Relaxed structures from a DFT study of these cases:
- RuO4 adsorbed on a full inhibitor layer of butyltrihydroxysilane (bound by Si(nBu)(OH)3 → SiC4H11O3* + H*; 2.8 per nm²) on methylated amorphous SiO2 (a model of SiOCH), with 2.8 Si-CH3 and 1.4 OH per nm²
- the reaction [C4H10O3Si]H* + RuO4 → [C4H10O3Si]ORuO2(OH)* at a full inhibitor layer of butyltrihydroxysilane (bound by Si(nBu)(OH)3 → SiC4H11O3* + H*; 2.8 per nm²) on methylated amorphous SiO2 (a model of SiOCH), with 2.8 Si-CH3 and 1.4 OH per nm²
- the reaction C-H* + RuO4 → C-(RuO4·H)* at a full inhibitor layer of butyltrihydroxysilane (bound by Si(nBu)(OH)3 → SiC4H11O3* + H*; 2.8 per nm²) on methylated amorphous SiO2 (a model of SiOCH), with 2.8 Si-CH3 and 1.4 OH per nm²
- RuO4 adsorbed on a full inhibitor layer of butyltrihydroxysilane (bound by Si(nBu)(OH)3 → SiC4H11O3* + H*; 2.8 per nm²), less one molecule per cell, on methylated amorphous SiO2 (a model of SiOCH), with 2.8 Si-CH3 and 1.4 OH per nm²
- the reaction C-H* + RuO4 → C-(RuO4·H)* at a full inhibitor layer of butyltrihydroxysilane (bound by Si(nBu)(OH)3 → SiC4H11O3* + H*; 2.8 per nm²), less one molecule per cell, on methylated amorphous SiO2 (a model of SiOCH), with 2.8 Si-CH3 and 1.4 OH per nm²
- the reaction [C4H10O3Si]H* + RuO4 → [C4H10O3Si]RuO3(OH)* at a full inhibitor layer of butyltrihydroxysilane (bound by Si(nBu)(OH)3 → SiC4H11O3* + H*; 2.8 per nm²), less one molecule per cell, on methylated amorphous SiO2 (a model of SiOCH), with 2.8 Si-CH3 and 1.4 OH per nm²

They can include metastable forms and reference structures, such as a clean host or a free molecule. Learned potentials proposed many of the starting structures, and made any amorphous part.

A slab (C20H68O72RuSi33), relaxed in r2SCAN+rVV10 with the first 34 atoms held:
194
Lattice="12.0481 0 0 -0.1842 12.0409 0 0 0 30" pbc="T T F"
H 6.495 8.504 6
H 1.397 2.37 6.221
H 5.891 4.253 6.189
H 11.44 11.547 6.236
O 0.269 11.591 6.618
O 0.771 2.226 6.933
O 8.161 3.645 7.092
H 10.633 4.226 7.212
Si 6.606 3.958 7.436
Si 6.571 8.685 7.449
Si 0.771 0.764 7.654
O 7.192 10.182 7.744
H 2.94 4.14 7.884
Si 9.444 3.98 8.027
O 5.941 2.668 8.148
O 7.549 7.546 8.092
O 5.076 8.57 8.086
O 2.237 0.405 8.21
O 6.488 5.182 8.481
O 9.145 0.083 8.704
O 11.695 0.874 8.784
O 9.067 5.368 8.81
O 3.884 10.753 8.875
O 9.703 2.679 8.951
Si 7.654 6.183 8.968
Si 7.948 10.878 9.001
Si 3.326 0.06 9.346
Si 10.2 1.178 9.301
Si 4.285 9.267 9.312
O 8.806 9.659 9.647
O 2.968 8.441 9.835
O 6.863 11.426 10.101
O 5.329 9.28 10.562
O 2.308 11.819 10.685
Si 2.967 4.281 9.35
Si 5.334 2.516 9.631
O 2.907 5.867 9.556
O 4.457 1.166 9.652
O 4.355 3.742 9.992
O 1.773 3.523 10.155
O 7.332 6.456 10.526
O 6.581 2.597 10.644
Si 2.88 7.044 10.638
O 10.255 1.042 10.906
Si 9.229 9.503 11.216
O 10.767 9.884 11.435
O 11.652 3.197 11.525
O 1.52 6.927 11.481
O 4.219 7.026 11.564
O 9.023 3.211 11.743
Si 1.22 3.264 11.664
Si 7.129 11.563 11.711
O 8.995 8.008 11.771
Si 10.371 2.3 11.92
Si 7.548 2.548 11.93
Si 5.033 8.4 11.919
Si 7.703 7.068 11.976
Si 1.95 0.231 12.138
O 8.292 10.51 12.077
O 7.819 0.984 12.2
O 1.853 1.869 12.238
H 10.876 5.608 12.225
O 0.287 11.695 12.363
O 6.454 7.951 12.542
O 1.532 4.556 12.612
H 3.94 3.552 12.733
O 5.859 11.317 12.672
Si 0.968 6.092 12.763
O 11.402 6.115 12.848
Si 11.519 10.371 12.786
O 4.069 9.24 12.883
H 7.617 5.099 13.111
O 8.118 5.931 13.057
O 6.871 3.336 13.161
O 2.709 11.56 13.243
O 0.4 9.153 13.283
O 10.538 1.733 13.409
C 4.175 3.796 13.77
H 4.306 4.88 13.826
Si 3.424 10.275 13.944
O 10.518 10.693 14.02
H 10.057 11.537 13.961
O 1.486 6.903 14.082
O 5.527 1.328 14.257
Si 5.704 2.94 14.268
Si 5.781 11.81 14.257
H 3.323 3.531 14.395
Si 1.142 8.439 14.529
H 9.136 5.802 14.667
O 2.437 9.364 14.845
Si 10.603 2.272 14.944
O 4.576 10.906 14.876
H 8.245 0.218 15.047
H 7.731 10.509 14.975
O 11.369 3.706 15.056
H 10.788 4.485 15.232
C 7.31 11.486 15.218
H 7.7 8.06 15.319
O 9.077 2.305 15.406
O 9.511 5.604 15.545
O 11.526 1.165 15.683
O 6.243 3.451 15.689
H 0.962 3.904 15.767
O 0.242 8.462 15.864
H 6.667 6.846 16.078
C 7.514 7.515 16.248
H 8.686 2.535 16.283
H 7.067 11.496 16.285
O 1.717 3.972 16.394
H 0.025 10.513 16.52
H 4.046 6.599 16.634
H 5.106 9.034 16.617
Si 9.013 6.588 16.768
H 7.222 8.242 17.007
Si 0.041 0.688 17.123
H 1.515 2.389 17.138
O 0.328 6.108 17.057
H 2.69 7.602 17.086
O 0.403 11.196 17.087
O 10.205 7.615 17.171
Si 11.827 7.63 17.201
Si 6.246 3.244 17.302
H 5.143 1.1 17.368
C 3.495 6.984 17.499
H 3.774 9.787 17.47
O 1.286 1.575 17.634
H 3.961 2.369 17.551
O 7.753 2.664 17.628
Si 1.404 5.027 17.616
C 4.689 9.207 17.61
H 9.598 10.989 17.722
H 9.905 1.467 17.891
C 4.961 2.058 17.874
O 6.026 4.693 18.014
H 6.823 5.245 18.033
O 8.687 5.669 18.081
H 5.395 9.828 18.166
C 2.914 5.821 18.311
C 4.399 7.897 18.326
C 10.645 0.804 18.363
H 8.201 2.996 18.444
H 3.695 5.081 18.518
H 5.325 7.363 18.569
H 1.382 8.877 18.615
C 0.385 8.451 18.73
C 9.756 11.527 18.668
H 7.911 0.188 18.753
O 0.578 4.244 18.812
H 7.724 9.687 18.924
H 11.754 9.256 19.014
H 0.5 11.36 19.127
H 1.006 3.537 19.322
H 2.598 6.197 19.293
H 3.91 8.105 19.285
H 10.423 10.894 19.264
C 4.989 1.849 19.395
C 8.425 11.684 19.398
H 4.329 11.797 19.357
H 3.12 0.806 19.458
H 11.455 5.214 19.535
O 10.959 1.524 19.575
Si 9.209 5.306 19.612
H 0.388 7.738 19.557
H 6.022 1.698 19.736
O 9.081 3.655 19.688
C 4.136 0.667 19.838
H 9.864 3.089 19.788
C 7.844 10.335 19.798
H 4.64 2.76 19.896
O 10.73 5.788 19.865
O 0.81 11.611 20.015
H 8.755 0.263 20.289
H 6.226 5.148 20.254
H 6.866 10.441 20.272
H 7.85 7.114 20.476
H 8.503 9.819 20.501
Ru 0.227 1.071 20.832
O 1.355 2.331 20.769
C 8.085 6.106 20.842
C 6.786 5.357 21.169
C 4.113 0.486 21.348
H 4.022 5.225 21.452
H 7.029 4.38 21.6
H 3.29 11.69 21.637
H 5.116 0.292 21.739
H 5.662 7.108 21.699
H 3.736 1.385 21.842
H 8.666 6.256 21.76
C 5.876 6.12 22.124
O 11.432 0.52 22.169
C 4.572 5.378 22.384
H 4.762 4.392 22.816
H 3.923 5.924 23.07
H 6.402 6.301 23.068

A slab (C16H56O69RuSi32), relaxed in r2SCAN+rVV10 with the first 34 atoms held:
174
Lattice="12.0481 0 0 -0.1842 12.0409 0 0 0 30" pbc="T T F"
H 6.495 8.504 6
H 1.397 2.37 6.221
H 5.891 4.253 6.189
H 11.44 11.547 6.236
O 0.269 11.591 6.618
O 0.771 2.226 6.933
O 8.161 3.645 7.092
H 10.633 4.226 7.212
Si 6.606 3.958 7.436
Si 6.571 8.685 7.449
Si 0.771 0.764 7.654
O 7.192 10.182 7.744
H 2.94 4.14 7.884
Si 9.444 3.98 8.027
O 5.941 2.668 8.148
O 7.549 7.546 8.092
O 5.076 8.57 8.086
O 2.237 0.405 8.21
O 6.488 5.182 8.481
O 9.145 0.083 8.704
O 11.695 0.874 8.784
O 9.067 5.368 8.81
O 3.884 10.753 8.875
O 9.703 2.679 8.951
Si 7.654 6.183 8.968
Si 7.948 10.878 9.001
Si 3.326 0.06 9.346
Si 10.2 1.178 9.301
Si 4.285 9.267 9.312
O 8.806 9.659 9.647
O 2.968 8.441 9.835
O 6.863 11.426 10.101
O 5.329 9.28 10.562
O 2.308 11.819 10.685
Si 2.942 4.278 9.351
O 2.937 5.871 9.512
Si 5.321 2.523 9.629
O 4.467 1.158 9.651
O 4.323 3.727 9.989
O 1.737 3.565 10.188
O 7.354 6.481 10.517
O 6.563 2.65 10.647
Si 2.917 7.029 10.61
O 10.23 1.068 10.913
Si 9.255 9.528 11.206
O 1.559 6.886 11.448
O 10.782 9.953 11.414
O 4.264 7.006 11.528
O 11.672 3.107 11.639
Si 1.234 3.244 11.709
O 9.071 8.009 11.75
Si 7.127 11.537 11.714
O 8.972 3.236 11.805
Si 7.492 2.527 11.944
Si 7.749 7.089 11.949
Si 5.066 8.377 11.91
Si 10.327 2.291 11.977
O 7.822 0.965 12.142
O 8.283 10.477 12.071
Si 2.011 0.235 12.159
O 1.944 1.872 12.249
O 0.345 11.72 12.437
H 10.945 6.808 12.456
O 6.506 7.954 12.538
H 8.565 5.125 12.632
O 1.549 4.529 12.675
O 11.426 6.009 12.7
Si 0.999 6.068 12.729
O 5.898 11.275 12.73
Si 11.557 10.381 12.774
O 4.099 9.18 12.902
O 8.115 5.904 12.998
O 0.482 9.127 13.135
O 6.762 3.125 13.246
O 2.813 11.55 13.223
O 10.365 1.744 13.487
Si 3.467 10.247 13.94
O 1.537 6.899 14.033
O 10.501 10.611 13.962
Si 1.156 8.438 14.436
Si 5.977 11.513 14.379
O 6.039 1.053 14.7
H 8.555 5.844 14.692
Si 6.792 2.486 14.762
O 2.415 9.388 14.825
H 7.595 9.739 14.847
H 10.9 10.766 14.842
H 8.381 11.303 14.826
O 4.625 10.781 14.929
Si 9.949 2.186 14.99
C 7.474 10.784 15.135
O 8.351 2.246 15.16
O 10.599 3.653 15.313
H 9.971 4.431 15.35
H 0.261 3.916 15.632
O 8.865 5.542 15.568
H 3.194 5.861 15.63
H 4.861 3.614 15.678
O 0.177 8.434 15.705
O 3.241 1.22 15.756
H 6.879 7.734 15.802
C 5.925 3.596 15.926
H 6.312 4.613 15.862
O 10.567 1.136 16.017
O 1.141 3.88 16.064
H 7.393 10.84 16.224
O -0.128 11.199 16.234
H 0.543 10.613 16.594
H 0.97 2.369 16.749
C 3.103 5.849 16.72
C 7.162 7.464 16.822
O 10.025 7.574 16.836
H 4.281 7.658 16.797
Si 8.76 6.552 16.875
Si 11.663 0.524 17.046
H 6.038 3.249 16.956
O 0.211 6.155 16.996
Si 11.634 7.654 17.013
H 2.588 7.941 17.044
Si 1.451 5.115 17.109
H 3.866 5.147 17.08
O 0.91 1.5 17.213
H 6.372 6.829 17.23
H 10.532 3.568 17.255
C 3.396 7.244 17.292
Ru 3.5 0.824 17.368
H 7.194 8.382 17.41
O 5.134 0.438 17.514
O 2.459 11.487 17.846
H 8.866 0.034 17.94
H 9.478 10.519 18.032
O 10.305 3.377 18.175
O 8.834 5.607 18.18
O 3.258 2.159 18.382
C 0 8.568 18.552
H 1.06 8.816 18.626
H 11.475 9.495 18.607
C 9.358 11.474 18.561
C 10.889 0.156 18.676
O 1.372 4.553 18.656
H 1.786 3.702 18.841
C 3.623 7.262 18.799
H 4.966 8.962 18.812
Si 9.758 4.612 19.102
H 4.396 6.526 19.052
H 3.282 9.391 19.074
H 6.705 10.954 19.088
H 10.751 1.117 19.183
H 7.783 2.328 19.301
H 2.717 6.93 19.318
C 4.042 8.638 19.298
H 11.403 11.621 19.295
H 11.776 7.952 19.412
H 7.568 9.446 19.405
H 6.804 3.771 19.493
H 11.876 5.149 19.498
O 10.99 5.478 19.727
C 7.387 10.456 19.783
C 8.695 11.224 19.91
C 7.498 3.105 20.022
H 5.797 0.895 20.058
H 4.81 2.34 20.29
H 8.702 0.149 20.398
H 4.211 8.644 20.376
C 8.736 3.891 20.457
H 9.387 10.676 20.559
H 6.874 10.361 20.741
C 5.535 1.68 20.772
H 9.401 3.238 21.037
H 8.451 4.697 21.144
C 6.772 2.457 21.197
H 5.039 1.206 21.622
H 7.468 1.792 21.72
H 6.495 3.234 21.918

A slab (C16H56O69RuSi32), relaxed in r2SCAN+rVV10 with the first 34 atoms held:
174
Lattice="12.0481 0 0 -0.1842 12.0409 0 0 0 30" pbc="T T F"
H 6.495 8.504 6
H 1.397 2.37 6.221
H 5.891 4.253 6.189
H 11.44 11.547 6.236
O 0.269 11.591 6.618
O 0.771 2.226 6.933
O 8.161 3.645 7.092
H 10.633 4.226 7.212
Si 6.606 3.958 7.436
Si 6.571 8.685 7.449
Si 0.771 0.764 7.654
O 7.192 10.182 7.744
H 2.94 4.14 7.884
Si 9.444 3.98 8.027
O 5.941 2.668 8.148
O 7.549 7.546 8.092
O 5.076 8.57 8.086
O 2.237 0.405 8.21
O 6.488 5.182 8.481
O 9.145 0.083 8.704
O 11.695 0.874 8.784
O 9.067 5.368 8.81
O 3.884 10.753 8.875
O 9.703 2.679 8.951
Si 7.654 6.183 8.968
Si 7.948 10.878 9.001
Si 3.326 0.06 9.346
Si 10.2 1.178 9.301
Si 4.285 9.267 9.312
O 8.806 9.659 9.647
O 2.968 8.441 9.835
O 6.863 11.426 10.101
O 5.329 9.28 10.562
O 2.308 11.819 10.685
Si 2.958 4.289 9.353
O 2.982 5.884 9.502
Si 5.323 2.519 9.626
O 4.467 1.157 9.651
O 4.332 3.727 9.993
O 1.756 3.605 10.216
O 7.327 6.484 10.517
O 6.567 2.65 10.636
Si 2.918 7.031 10.61
O 10.26 1.043 10.908
Si 9.252 9.513 11.212
O 1.548 6.847 11.424
O 10.795 9.881 11.43
O 11.694 3.108 11.639
O 4.239 7.031 11.563
O 9.022 3.215 11.702
Si 1.248 3.251 11.726
Si 7.14 11.555 11.709
O 9.043 7.998 11.774
Si 7.549 2.555 11.893
Si 5.048 8.406 11.921
Si 10.35 2.283 11.957
Si 7.713 7.09 11.956
O 8.303 10.5 12.065
Si 1.99 0.23 12.154
O 7.815 0.99 12.151
O 1.939 1.867 12.254
H 10.951 6.755 12.443
O 0.329 11.696 12.418
O 6.486 7.989 12.531
O 1.57 4.517 12.731
Si 1.032 6.072 12.749
O 5.901 11.303 12.712
O 11.466 6.016 12.783
Si 11.575 10.338 12.778
O 4.102 9.229 12.914
H 7.575 5.101 13.045
O 8.079 5.932 13.027
O 6.882 3.276 13.189
O 0.538 9.12 13.169
O 2.78 11.566 13.236
O 10.354 1.741 13.466
O 1.641 6.899 14.025
Si 3.474 10.291 13.957
O 10.507 10.551 13.961
Si 5.965 11.637 14.342
H 9.012 5.852 14.493
Si 1.224 8.425 14.464
O 6.01 1.2 14.568
Si 6.833 2.591 14.703
H 10.908 10.737 14.829
H 8.377 11.446 14.764
O 2.463 9.403 14.866
O 4.622 10.904 14.911
Si 9.969 2.12 14.995
H 7.564 9.909 14.955
O 8.367 2.294 15.135
C 7.468 10.978 15.142
H 10.323 4.323 15.339
H 1.759 4.378 15.262
H 7.443 7.852 15.321
O 9.35 5.591 15.371
O 10.777 3.446 15.463
H 4.946 3.903 15.524
O 3.301 1.379 15.748
O 0.256 8.365 15.738
C 5.979 3.741 15.84
O 10.461 0.924 15.948
H 6.494 4.702 15.877
O 1.877 4.011 16.144
O 0.058 11.257 16.126
H 7.417 11.14 16.222
C 7.448 7.484 16.348
H 0.969 2.326 16.399
H 4.054 6.738 16.519
H 6.542 6.893 16.492
H 0.735 10.709 16.532
H 5.234 9.074 16.644
Si 8.955 6.495 16.692
Si 11.67 0.503 16.949
H 5.972 3.336 16.854
O 0.395 6.051 16.969
O 10.202 7.482 17.024
H 7.39 8.347 17.013
O 0.734 1.699 17.106
Si 11.817 7.546 17.069
H 2.714 7.69 17.097
Ru 3.642 0.952 17.336
H 10.421 3.337 17.266
O 5.267 0.517 17.441
Si 1.526 4.976 17.439
C 3.535 7.048 17.436
H 3.895 9.81 17.498
C 4.802 9.219 17.635
O 2.52 11.671 17.82
O 8.703 5.473 17.917
H 8.985 0.054 18.08
O 10.015 3.151 18.131
H 9.538 10.504 18.125
C 2.986 5.83 18.175
H 5.506 9.809 18.225
H 0.683 3.106 18.335
H 3.775 5.086 18.342
C 4.466 7.895 18.298
O 3.405 2.269 18.358
H 5.376 7.327 18.525
C 11.063 0.099 18.639
O 0.916 4.01 18.606
C 0.278 8.446 18.591
H 1.342 8.688 18.617
C 9.5 11.47 18.647
H 11.762 9.377 18.671
H 7.514 2.245 18.87
H 6.487 3.67 18.892
Si 9.45 4.446 18.959
H 11.001 1.048 19.182
H 2.663 6.133 19.181
H 11.616 11.527 19.171
H 3.98 8.079 19.263
C 7.081 3.005 19.531
H 11.542 4.832 19.495
H 0.035 7.843 19.469
H 6.859 11.315 19.491
H 7.547 9.689 19.556
O 10.68 5.244 19.678
H 5.485 1.641 19.982
C 7.549 10.669 20.041
C 8.948 11.267 20.052
C 8.213 3.814 20.177
C 6.145 2.324 20.529
H 9.118 0.194 20.565
H 9.628 10.625 20.623
H 4.687 3.918 20.667
H 7.816 4.655 20.754
H 8.754 3.186 20.896
H 7.153 10.541 21.05
H 6.738 1.697 21.205
C 5.297 3.3 21.332
H 5.915 3.968 21.936
H 4.62 2.777 22.009

A slab (C16H56O69RuSi32), relaxed in r2SCAN+rVV10 with the first 34 atoms held:
174
Lattice="12.0481 0 0 -0.1842 12.0409 0 0 0 30" pbc="T T F"
H 6.495 8.504 6
H 1.397 2.37 6.221
H 5.891 4.253 6.189
H 11.44 11.547 6.235
O 0.269 11.591 6.618
O 0.771 2.226 6.933
O 8.161 3.645 7.092
H 10.633 4.226 7.212
Si 6.606 3.958 7.436
Si 6.571 8.685 7.449
Si 0.771 0.764 7.654
O 7.192 10.182 7.744
H 2.94 4.14 7.884
Si 9.444 3.98 8.027
O 5.941 2.668 8.148
O 7.549 7.546 8.092
O 5.076 8.57 8.086
O 2.237 0.405 8.21
O 6.488 5.182 8.481
O 9.145 0.083 8.704
O 11.695 0.874 8.784
O 9.067 5.368 8.81
O 3.884 10.753 8.875
O 9.703 2.679 8.951
Si 7.654 6.183 8.968
Si 7.948 10.878 9.001
Si 3.326 0.06 9.346
Si 10.2 1.178 9.301
Si 4.285 9.267 9.312
O 8.806 9.659 9.647
O 2.968 8.441 9.835
O 6.863 11.426 10.101
O 5.329 9.28 10.562
O 2.308 11.819 10.685
Si 2.931 4.274 9.355
O 2.922 5.868 9.523
Si 5.318 2.524 9.627
O 4.468 1.157 9.651
O 4.314 3.724 9.989
O 1.725 3.562 10.194
O 7.363 6.477 10.52
O 6.567 2.658 10.632
Si 2.919 7.031 10.616
O 10.228 1.061 10.911
Si 9.257 9.531 11.206
O 10.785 9.957 11.419
O 1.572 6.904 11.471
O 4.273 7.005 11.523
O 11.672 3.084 11.678
Si 1.232 3.243 11.721
O 9.078 8.011 11.749
Si 7.128 11.54 11.712
O 8.975 3.234 11.8
Si 7.492 2.536 11.931
Si 5.075 8.374 11.908
Si 10.317 2.273 11.99
Si 7.759 7.086 11.954
O 7.81 0.972 12.135
O 8.286 10.482 12.071
Si 2.017 0.239 12.16
O 1.958 1.876 12.255
H 10.952 6.83 12.427
O 0.35 11.727 12.443
O 6.514 7.952 12.537
O 1.547 4.537 12.675
H 8.613 5.149 12.673
O 11.422 6.027 12.68
Si 0.994 6.075 12.737
O 5.902 11.276 12.733
Si 11.558 10.389 12.777
O 4.112 9.178 12.904
O 8.125 5.914 13.017
O 0.484 9.137 13.145
O 6.746 3.139 13.222
O 2.821 11.551 13.221
O 10.304 1.691 13.488
Si 3.481 10.249 13.935
O 10.501 10.617 13.964
O 1.515 6.901 14.055
Si 1.163 8.451 14.443
Si 5.98 11.528 14.378
O 6.033 1.068 14.695
Si 6.76 2.519 14.742
H 8.503 5.854 14.762
O 2.431 9.39 14.823
H 10.892 10.814 14.838
H 8.384 11.336 14.84
H 7.611 9.765 14.858
O 4.631 10.791 14.93
Si 9.91 2.256 14.96
O 10.566 3.742 15.059
C 7.478 10.81 15.145
O 8.313 2.322 15.18
H 9.96 4.46 15.376
H 4.791 3.709 15.466
H 0.083 3.97 15.592
O 8.781 5.558 15.651
H 3.144 5.81 15.681
O 0.208 8.477 15.732
O 3.188 1.254 15.774
C 5.811 3.625 15.848
H 6.251 4.623 15.886
O 10.521 1.245 16.036
O 0.99 3.965 15.993
H 6.815 7.806 15.981
H 7.391 10.866 16.233
O -0.169 11.296 16.242
H 0.52 10.727 16.596
H 0.916 2.434 16.685
C 3.02 5.814 16.768
O 9.989 7.668 16.752
H 5.768 3.228 16.864
Si 8.761 6.612 16.916
H 4.239 7.593 16.853
Si 11.612 0.621 17.05
C 7.149 7.499 16.976
Si 11.588 7.73 17.014
H 2.545 7.92 17.043
Si 1.332 5.129 17.095
O 0.135 6.219 17.092
O 0.849 1.616 17.238
H 3.756 5.097 17.155
C 3.329 7.21 17.327
Ru 3.457 0.841 17.379
H 6.385 6.84 17.395
O 5.076 0.397 17.509
H 7.201 8.394 17.597
H 8.827 0.135 17.942
O 2.366 11.539 17.862
H 9.41 10.613 18.104
O 10.509 3.543 18.216
O 8.976 5.724 18.242
H 11.472 3.516 18.299
O 3.278 2.176 18.409
H 7.116 3.744 18.54
O 1.214 4.451 18.608
C -0.107 8.649 18.565
H 11.434 9.614 18.567
C 9.305 11.591 18.592
C 10.848 0.253 18.688
H 0.961 8.822 18.713
H 8.006 2.263 18.814
H 1.845 3.746 18.806
C 3.511 7.253 18.839
H 4.875 8.935 18.864
H 4.268 6.514 19.13
H 3.188 9.391 19.058
H 10.72 1.214 19.198
Si 9.779 4.654 19.178
H 6.61 11.289 19.177
C 7.481 3.075 19.328
H 2.584 6.941 19.337
C 3.93 8.634 19.325
H 11.359 11.713 19.305
H 5.733 1.833 19.402
H 11.569 8.072 19.416
H 7.373 9.721 19.456
H 4.955 4.189 19.752
H 11.815 5.265 19.823
C 7.274 10.737 19.848
C 8.634 11.413 19.949
C 6.275 2.507 20.077
O 10.898 5.434 20.079
C 8.481 3.837 20.209
H 8.71 0.358 20.417
H 4.062 8.661 20.408
C 5.319 3.578 20.583
H 9.293 10.834 20.606
H 7.971 4.61 20.794
H 6.782 10.666 20.82
H 6.622 1.887 20.911
H 8.946 3.157 20.932
H 4.449 3.137 21.073
H 5.798 4.246 21.302

A slab (C16H56O65Si32), relaxed in r2SCAN+rVV10 with the first 34 atoms held:
169
Lattice="12.0481 0 0 -0.1842 12.0409 0 0 0 30" pbc="T T F"
H 6.495 8.504 6
H 1.397 2.37 6.221
H 5.891 4.253 6.189
H 11.44 11.547 6.236
O 0.269 11.591 6.618
O 0.771 2.226 6.933
O 8.161 3.645 7.092
H 10.633 4.226 7.212
Si 6.606 3.958 7.436
Si 6.571 8.685 7.449
Si 0.771 0.764 7.654
O 7.192 10.182 7.744
H 2.94 4.14 7.884
Si 9.444 3.98 8.027
O 5.941 2.668 8.148
O 7.549 7.546 8.092
O 5.076 8.57 8.086
O 2.237 0.405 8.21
O 6.488 5.182 8.481
O 9.145 0.083 8.704
O 11.695 0.874 8.784
O 9.067 5.368 8.81
O 3.884 10.753 8.875
O 9.703 2.679 8.951
Si 7.654 6.183 8.968
Si 7.948 10.878 9.001
Si 3.326 0.06 9.346
Si 10.2 1.178 9.301
Si 4.285 9.267 9.312
O 8.806 9.659 9.647
O 2.968 8.441 9.835
O 6.863 11.426 10.101
O 5.329 9.28 10.562
O 2.308 11.819 10.685
Si 2.939 4.282 9.354
O 2.941 5.875 9.533
Si 5.318 2.525 9.628
O 4.468 1.158 9.651
O 4.321 3.729 9.988
O 1.738 3.566 10.192
O 7.325 6.485 10.515
Si 2.901 7.038 10.626
O 6.55 2.668 10.657
O 10.262 1.036 10.906
Si 9.252 9.513 11.212
O 10.796 9.88 11.425
O 1.538 6.891 11.456
O 4.231 7.038 11.57
O 11.694 3.091 11.676
Si 1.251 3.249 11.72
O 9.028 3.214 11.696
Si 7.141 11.561 11.707
O 9.043 7.999 11.775
Si 7.555 2.559 11.895
Si 5.047 8.409 11.923
Si 10.346 2.268 11.964
Si 7.713 7.09 11.953
O 7.823 0.994 12.14
O 8.295 10.496 12.063
Si 1.995 0.231 12.155
O 1.944 1.867 12.254
O 0.337 11.69 12.428
H 10.965 6.751 12.468
O 6.485 7.986 12.53
O 1.591 4.532 12.679
O 5.9 11.34 12.716
O 11.474 6.013 12.819
Si 1.044 6.074 12.77
Si 11.559 10.345 12.783
O 4.12 9.248 12.919
H 7.575 5.097 13.035
O 8.081 5.927 13.017
O 6.923 3.271 13.218
O 0.498 9.126 13.222
O 2.792 11.584 13.243
O 10.302 1.691 13.465
O 10.458 10.582 13.929
O 1.64 6.912 14.046
Si 3.491 10.309 13.965
Si 5.984 11.652 14.347
H 8.985 5.802 14.482
Si 1.235 8.432 14.488
O 6.079 1.211 14.63
Si 6.878 2.618 14.742
H 7.681 9.956 14.825
H 10.846 10.779 14.804
H 8.384 11.552 14.805
O 2.476 9.415 14.86
O 4.642 10.925 14.916
Si 10.019 2.176 14.985
H 7.515 7.956 15.137
C 7.504 10.989 15.114
O 8.421 2.393 15.232
O 10.865 3.528 15.255
H 10.351 4.377 15.316
H 0.632 3.744 15.416
O 9.272 5.553 15.383
H 4.963 3.892 15.537
O 0.314 8.381 15.813
O 1.487 3.812 15.888
C 5.996 3.759 15.869
H 6.482 4.734 15.904
O 10.51 1.027 15.992
O -0.071 11.171 16.089
H 3.917 6.64 16.216
H 6.499 6.992 16.201
C 7.419 7.578 16.155
H 7.425 11.04 16.202
H 0.353 10.394 16.465
H 1.194 1.994 16.57
Si 8.874 6.562 16.623
H 5.014 9.046 16.611
H 7.303 8.431 16.825
H 5.975 3.362 16.886
O 0.242 5.947 16.852
H 2.562 7.473 16.918
O 10.155 7.516 16.936
Si 11.633 0.405 16.986
Si 11.771 7.467 17.044
Si 1.335 4.787 17.201
C 3.413 6.832 17.17
O 0.802 1.455 17.279
H 8.724 2.992 17.456
H 3.63 9.598 17.532
C 4.569 9.043 17.606
H 3.711 4.765 17.797
C 2.921 5.524 17.795
O 8.525 5.639 17.899
H 9.918 10.07 17.869
C 4.325 7.627 18.102
H 8.756 11.359 18.069
H 5.274 7.096 18.236
H 0.628 2.955 18.266
O 9.171 3.097 18.301
H 5.232 9.598 18.272
O 0.722 3.908 18.451
C 9.635 10.898 18.531
C 10.76 11.937 18.615
C 0.251 8.189 18.652
H 1.337 8.203 18.764
H -0.116 9.211 18.773
H 2.712 5.703 18.858
Si 9.098 4.58 19.017
H 10.591 0.794 19.134
H 3.862 7.661 19.097
H 11.359 4.575 19.161
H 8.616 8.365 19.229
H 11.589 11.547 19.221
H 7.316 9.559 19.27
O 10.567 5.013 19.536
H 11.878 7.589 19.463
H 6.264 3.572 19.605
H 6.134 5.32 19.597
C 8.214 9.214 19.788
C 9.246 10.329 19.892
C 6.468 4.47 20.203
H 10.145 9.948 20.39
C 7.967 4.593 20.477
H 8.868 11.139 20.524
H 3.839 3.597 20.587
H 3.837 5.349 20.766
H 7.91 8.851 20.771
H 8.164 5.516 21.035
H 8.292 3.78 21.138
C 4.144 4.416 21.243
C 5.645 4.409 21.486
H 5.93 3.512 22.046
H 5.919 5.259 22.119
H 3.584 4.322 22.175
